Relaxed structures: amorphous As24Ga11.5Te64.5

A learned potential made each cell by melting and quenching, and set its density. DFT then relaxed only the atoms.

A cell of the glass (As19Ga9Te51), relaxed in r2SCAN-D3:
79
Lattice="13.8495 0 0 0 13.8495 0 0 0 13.8495" pbc="T T T"
Te 4.953 0.276 0.037
Ga 12.208 12.166 0.494
As 2.019 0.19 0.733
Te 7.005 8.91 0.882
As 9.839 9.253 0.904
Te 9.567 12.046 0.956
Te 3.284 10.091 1.12
As 5.007 2.555 1.327
Te 13.044 9.783 1.324
Te 10.35 6.177 1.421
Te 13.158 0.599 1.624
As 8.315 4.486 1.565
Te 3.937 5.921 1.755
Te 9.462 2.216 1.984
Te 2.478 2.447 1.999
Te 1.334 6.749 2.225
Te 6.168 12.954 2.844
As 6.22 1.666 3.39
As 12.195 10.665 3.711
Te 12.465 3.844 3.782
As 4.072 9.773 3.774
Te 9.772 9.637 3.941
Te 10.925 6.141 4.103
Te 7.114 7.409 4.336
Te 0.995 5.111 4.479
Te 2.6 11.824 4.672
As 4.359 1.41 5.074
Te 4.718 6.219 5.108
As 2.829 8.11 5.13
Te 12.142 13.432 5.212
Te 0.652 0.954 5.38
As 5.044 12.89 5.377
Te 13.471 9.316 5.53
Te 8.148 13.43 5.634
As 7.512 3.707 5.681
Ga 8.815 10.891 6.028
Te 10.01 2.393 6.138
Te 6.718 9.42 6.419
Ga 12.731 11.427 6.929
Te 0.236 3.368 7.031
Te 5.804 2.397 7.064
Ga 2.571 11.32 7.351
As 10.532 4.643 7.541
Te 7.944 5.278 7.73
Te 3.304 8.893 7.672
Te 10.205 8.075 7.957
Te 9.115 0.58 8.135
Te 0.421 6.386 8.105
Te 10.388 10.857 8.248
Te 4.32 13.057 8.374
Te 0.559 12.281 8.648
Te 6.586 11.541 8.817
As 1.871 2.55 8.938
Te 3.616 4.489 8.951
Ga 12.188 7.279 9.434
Te 12.126 1.705 9.531
As 10.311 3.592 9.766
As 1.845 5.934 10.339
Te 6.378 7.464 10.36
As 0.315 3.908 10.477
Te 13.456 9.241 10.598
Ga 5.622 9.879 10.658
Te 3.084 10.198 11.068
Te 11.511 5.439 11.249
Te 4.036 1.87 11.739
Ga 11.181 0.842 11.802
Te 12.44 12.441 11.825
Te 8.588 0.703 11.891
Te 9.947 8.793 12.138
As 1.585 0.963 12.174
As 9.081 11.883 12.187
Ga 7.791 7.304 12.527
Te 0.283 7.587 12.668
As 0.831 3.197 12.811
Te 8.064 4.67 12.8
Te 4.005 6.019 12.835
Te 6.588 11.045 12.928
Ga 2.901 8.389 12.96
Te 12.152 2.597 13.633

A cell of the glass (As19Ga9Te51), relaxed in r2SCAN-D3:
79
Lattice="13.8495 0 0 0 13.8495 0 0 0 13.8495" pbc="T T T"
Te 10 12.138 0.049
Te 9.007 6.678 0.137
Te 5.813 6.498 0.777
Te 12.518 2.387 1.411
Te 5.704 3.774 1.368
Te 7.311 9.958 1.45
Te 1.982 4.988 1.558
Ga 1.188 9.159 1.604
Ga 1.417 2.479 1.715
Te 0.816 11.763 1.666
Te 8.52 3.618 1.769
As 4.519 12.378 1.99
As 9.75 9.38 2.376
As 9.38 6.949 2.744
Te 3.522 8.835 2.734
Te 4.679 0.903 3.133
Te 8.628 1.223 3.087
Te 13.119 7.986 3.056
As 6.726 11.926 3.07
As 12.645 11.34 3.303
Te 6.84 6.997 3.429
Te 12.014 4.077 3.496
Ga 0.421 5.513 3.573
As 3.259 11.197 3.824
Te 2.066 1.212 3.936
Te 12.495 13.802 4.277
Te 9.455 10.411 4.768
Te 4.23 5.16 4.996
As 13.715 9.801 4.979
As 7.295 2.061 5.136
Te 5.563 10.961 5.223
Te 1.629 4.967 5.853
Ga 11.497 9.268 5.972
Te 10.943 6.684 6.092
Te 7.81 7.331 6.429
Te 10.806 13.312 6.401
As 7.317 13.814 6.44
Te 4.923 7.376 6.567
Te 9.269 3.17 6.721
Te 1.338 11.996 6.67
Te 4.852 0.547 7.14
Te 0.711 0.712 7.491
Ga 7.978 5.163 7.855
Te 1.193 8.086 7.944
As 8.279 1.294 8.415
Te 13.029 3.935 8.533
Te 5.5 4.373 8.468
Ga 11.674 6.216 8.571
Te 11.876 10.075 8.555
As 12.341 13.779 8.586
Te 4.835 10.071 8.746
Ga 2.188 10.53 8.724
As 5.972 1.843 9.209
As 11.463 2.078 9.523
As 13.031 8.014 9.637
As 5.44 12.388 9.746
Te 9.226 12.427 9.683
Te 3.071 6.942 9.779
Te 2.11 2.871 10.077
Te 9.435 5.781 10.071
Te 8.172 8.276 10.427
Te 3.121 13.38 10.436
Ga 10.063 10.089 10.508
As 1.516 11.424 10.92
As 1.489 5.24 10.983
Te 5.604 5.454 11.133
Te 12.529 0.909 11.667
Ga 10.058 13.753 11.822
Te 8.206 1.772 11.956
As 3.772 2.605 12.146
Te 6.323 11.5 12.107
As 3.372 5.03 12.611
Te 3.081 10.18 12.603
Te 11.58 10.278 12.671
Te 12.2 3.996 12.916
Te 1.171 8.223 13.047
Te 6.421 0.138 13.306
Te 2.272 1.037 13.629
Te 11.852 6.635 13.62

A cell of the glass (As19Ga9Te51), relaxed in r2SCAN-D3:
79
Lattice="13.8495 0 0 0 13.8495 0 0 0 13.8495" pbc="T T T"
Te 4.07 9.087 0.116
Te 8.193 13.608 0.733
Te 1.064 2.334 0.823
Ga 10.83 0.158 0.93
Te 8.601 3.348 0.939
Te 4.248 12.547 0.916
Te 4.546 5.015 1.165
Te 11.934 11.796 1.729
As 0.116 8.252 1.919
Ga 1.842 12.076 1.937
Te 11.104 6.643 2.027
Te 12.112 2.167 2.131
Te 0.953 5.701 2.221
Te 8.785 10.185 2.222
Te 2.335 9.46 2.736
Te 4.829 1.821 2.833
As 8.949 7.658 3.134
As 6.352 9.969 3.06
As 5.774 12.436 3.096
Ga 2.208 1.889 3.177
Te 5.756 5.883 4.17
Te 1.225 13.46 4.166
Ga 12.554 0.722 4.31
Te 8.306 4.675 4.261
Te 11.576 4.579 4.391
Te 13.629 9.429 4.384
Te 10.65 12.835 4.646
Ga 4.612 3.622 4.84
Te 1.972 3.795 4.95
Te 4.24 11.797 5.206
Te 10.059 8.534 5.318
Te 8.396 0.547 5.494
Te 6.523 10.236 5.711
As 0.032 7.334 5.994
As 11.461 6.484 6.229
Te 12.739 2.514 6.282
Te 3.39 7.708 6.421
Te 5.797 2.375 6.813
Ga 7.744 4.106 6.802
Te 7.795 12.571 7.463
Te 7.009 6.509 7.767
As 13.512 8.831 8.017
Te 1.335 10.799 7.962
Te 3.645 5.553 8.111
Te 12.685 0.403 8.277
Te 9.855 3.62 8.266
As 3.612 9.574 8.275
As 0.943 5.47 8.375
As 1.139 1.513 8.814
Te 10.698 7.668 8.969
Te 4.255 13.216 9.322
As 8.923 5.759 9.545
Te 8.047 0.564 9.727
As 0.655 7.445 9.848
Te 11.455 11.504 9.815
Te 6.994 10.111 9.897
As 3.061 8.031 10.142
Te 0.517 3.68 10.274
Te 1.95 13.763 10.73
Te 6.617 7.391 10.843
As 10.23 9.439 10.918
Te 3.579 3.761 11.097
Te 6.451 4.165 11.133
Ga 9.81 12.981 11.178
As 5.963 13.783 11.211
Te 10.958 4.897 11.839
Te 2.502 10.01 11.837
As 6.402 11.451 12.032
Te 11.378 1 12.285
As 9.377 2.842 12.273
Te 11.868 8.798 12.823
As 8.688 11.629 12.901
As 3.656 6.521 12.984
Te 1.047 6.345 13.37
Ga 10.237 6.871 13.383
Te 3.897 2.437 13.649
Te 7.654 7.522 13.588
Ga 6.876 4.926 13.652
Te 0.209 11.985 13.805

A cell of the glass (As19Ga9Te51), relaxed in r2SCAN-D3:
79
Lattice="13.8495 0 0 0 13.8495 0 0 0 13.8495" pbc="T T T"
Ga 6.187 12.782 0.227
Ga 10.052 12.798 0.175
Te 1.58 0.082 0.262
Te 4.6 6.562 0.346
Te 12.299 11.463 0.268
Te 0.261 7.65 0.491
Te 4.788 2.753 1.169
As 8.007 7.581 1.315
Te 9.161 4.368 1.44
As 11.927 6.321 1.352
Ga 3.569 0.532 1.949
Te 0.021 3.953 1.898
Ga 10.631 2.289 2.026
Te 9.289 0.066 2.457
As 5.293 12.761 2.505
As 3.99 10.673 2.568
Te 8.397 9.704 2.804
Te 0.299 13.379 2.909
Te 2.006 7.365 3.051
Te 2.348 4.455 3.306
Te 1.578 11.021 3.7
Te 7.029 3.449 3.899
Te 5.867 7.034 3.921
Te 12.28 2.875 3.963
Te 2.257 1.142 4.192
Te 11.113 12.884 4.571
As 6.511 1.067 4.921
Te 4.739 9.97 5.013
As 7.849 8.394 5.05
Te 9.783 6.501 5.389
As 1.96 7.662 5.69
Ga 8.457 4.256 5.908
Te 4.142 6.171 5.96
Te 8.958 12.181 6.141
Te 4.763 2.592 6.171
Te 0.644 5.474 6.338
Te 10.089 2.259 6.361
Te 4.16 12.274 6.53
Te 12.386 8.903 6.703
As 8.037 0.732 6.878
Te 13.185 12.974 6.899
Te 0.008 2.594 7.737
As 6.273 11.452 7.857
As 6.279 8.904 7.983
Te 7.189 5.087 8.132
Ga 9.388 6.725 8.065
Ga 13.07 6.81 8.083
Ga 13.298 10.708 8.224
Te 4.194 1.181 8.481
As 11.231 13.59 8.57
Te 8.74 9.125 8.785
Te 1.839 10.261 9.135
Te 2.082 3.137 9.422
Te 11.23 5.576 9.414
Te 12.361 1.672 9.888
Te 7.996 3.222 10.034
Te 1.122 7.246 10.064
Te 4.971 8.164 10.166
Te 11.613 11.434 10.226
Te 6.427 12.118 10.331
As 5.673 2.071 10.832
As 4.589 4.33 11.134
Te 0.445 4.74 11.336
Te 3.021 0.332 11.601
As 7.035 7.418 11.585
Ga 1.051 10.712 11.598
Te 13.204 8.571 11.824
As 13.323 12.575 11.983
Te 10.026 0.873 12.224
As 4.536 12.192 12.232
As 6.301 5.255 12.669
Te 2.787 3.866 13.018
Te 3.116 10.187 13.093
As 10.92 5.013 13.388
Te 8.148 11.178 13.4
Te 12.102 2.126 13.639
Te 10.147 7.738 13.621
Te 6.9 1.499 13.653
As 6.278 8.559 13.675

A cell of the glass (As19Ga9Te51), relaxed in r2SCAN-D3:
79
Lattice="13.8495 0 0 0 13.8495 0 0 0 13.8495" pbc="T T T"
Te 2.908 4.297 0.003
As 12.997 11.419 0.039
Te 4.566 0.924 0.083
Te 0.692 13.498 0.481
Te 12.878 3.338 0.707
Ga 8.889 5.367 0.683
Te 13.728 7.385 0.839
Te 9.477 7.942 0.92
Te 3.107 10.084 0.968
Te 10.779 12.483 0.98
Ga 6.34 13.113 1.304
As 6.117 7.608 1.372
As 3.578 7.629 1.848
Te 8.293 0.899 1.863
Te 6.557 5.073 1.857
Ga 11.517 6.834 2.145
Te 10.783 4.253 2.305
Te 3.33 4.182 2.714
As 11.282 10.098 3.059
Te 13.663 11.144 3.261
Te 5.176 11.893 3.391
Te 2.874 13.697 3.631
As 0.869 4.262 3.747
Te 0.261 1.68 4.042
Te 6.941 2.046 3.966
Te 7.552 8.277 4.17
Te 11.904 7.85 4.552
Te 9.186 10.991 4.589
Te 1.641 7.546 4.813
Te 10.383 13.55 5.291
Te 3.837 9.063 5.383
Ga 9.525 7.194 5.481
Ga 7.79 0.434 5.819
Te 5.36 4.943 5.837
Te 0.632 11.84 5.876
Te 9.558 4.636 6.021
Ga 5.838 7.51 6.018
Te 6.363 12.047 5.994
As 1.83 4.29 6.068
Te 3.611 0.779 6.198
As 1.193 1.887 6.517
Te 12.618 10.487 7.317
Te 11.852 2.435 7.371
As 13.732 5.175 7.368
Te 0.795 7.637 7.522
As 10.741 12.36 7.64
Te 9.376 8.687 7.741
Te 7.537 1.718 8.107
Te 6.762 8.145 8.444
As 8.887 4.969 8.53
Te 5.314 4.57 8.61
Te 12.392 0.16 8.844
As 10.577 6.656 9.047
Te 3.259 1.812 9.393
As 8.728 13.652 9.399
Te 6.67 11.926 9.47
Te 0.999 4.08 9.592
Te 10.759 3.501 9.765
Te 3.159 5.844 9.766
As 5.214 0.1 10.37
Te 2.992 10.137 10.369
Te 13.396 7.786 10.48
As 1.853 13.716 10.596
Te 10.572 10.628 10.979
Te 9.533 7.124 11.439
As 13.012 11.587 11.401
Te 6.498 4.082 11.819
As 0.784 9.602 11.815
Te 8.926 0.723 11.966
Ga 6.42 1.514 12.073
As 9.121 4.611 12.126
As 3.714 12.939 12.102
Te 0.268 1.269 12.185
Te 5.516 7.48 12.518
Ga 4.476 9.942 12.582
Te 13.099 5.546 12.741
Ga 9.253 12.008 12.763
As 2.978 6.876 13.414
Te 6.91 11.042 13.603

A cell of the glass (As19Ga9Te51), relaxed in r2SCAN-D3:
79
Lattice="13.8495 0 0 0 13.8495 0 0 0 13.8495" pbc="T T T"
Te 9.783 2.207 0.141
Te 8.144 13.742 0.144
Te 3.73 8.669 0.276
Te 0.374 2.075 0.418
Te 2.157 5.246 0.615
Te 1.892 11.853 1.08
Te 3.841 1.492 1.183
Te 13.388 8.308 1.255
Te 6.098 4.53 1.626
As 7.804 7.81 1.615
As 2.004 7.512 1.889
Te 11.667 12.834 1.887
Te 6.146 0.101 2.019
Ga 0.261 13.735 1.961
Te 12.012 4.818 2.224
As 0.692 3.876 2.287
As 8.471 5.489 2.255
Te 5.015 9.827 2.459
Te 8.864 9.569 3.288
As 9.461 1.88 3.495
As 11.883 1.535 3.895
Te 11.475 9.038 4.206
Te 3.786 6.241 4.324
Te 1.07 0.403 4.387
Te 3.59 13.091 4.36
Ga 3.662 8.825 4.484
As 11.51 12.988 4.63
Te 11.921 5.552 4.843
Te 8.918 13.485 4.796
Te 1.202 9.751 4.861
Te 6.349 2.737 4.978
As 8.812 3.653 5.076
Te 5.489 9.975 6.031
Te 12.156 2.9 6.147
Te 7.503 6.669 6.141
Te 2.987 2.12 6.708
Ga 3.772 11.929 6.694
Ga 6.175 4.536 6.821
As 3.972 5.653 6.822
As 1.861 4.442 6.889
Te 10.893 8.896 7.028
Te 8.988 10.892 7.061
As 9.619 2.787 7.331
Te 1.648 10.614 7.453
Te 12.069 13.742 7.863
As 6.438 8.194 7.998
Te 10.527 5.147 8.253
Te 13.822 6.943 8.35
As 3.981 7.594 8.355
Te 5.359 13.174 8.49
Ga 4.578 1.926 8.739
Te 9.712 12.833 8.905
Te 6.837 3.285 8.974
As 1.361 4.916 9.255
Te 13.818 2.728 9.711
Te 13.831 12.486 9.661
Te 8.136 6.431 10.042
Ga 11.658 4.058 10.448
Te 11.361 9.671 10.411
As 3.838 12.191 10.391
Te 3.871 5.989 10.501
Te 4.997 9.853 10.685
Ga 13.254 7.763 10.764
Te 3.453 2.179 11.065
Te 9.727 2.388 11.168
Ga 9.037 8.602 11.209
Te 7.595 10.784 11.248
Te 1.36 9.398 11.379
Te 5.996 1.232 11.903
Te 12.61 13.516 11.925
Te 6.148 6.916 12.117
Te 12.423 5.797 12.24
As 4.948 12.782 12.559
As 6.853 4.478 12.965
Te 11.585 11.074 12.973
As 2.771 13.799 13.201
Ga 0.288 10.252 13.561
As 9.202 5.081 13.734
Te 9.803 7.786 13.674
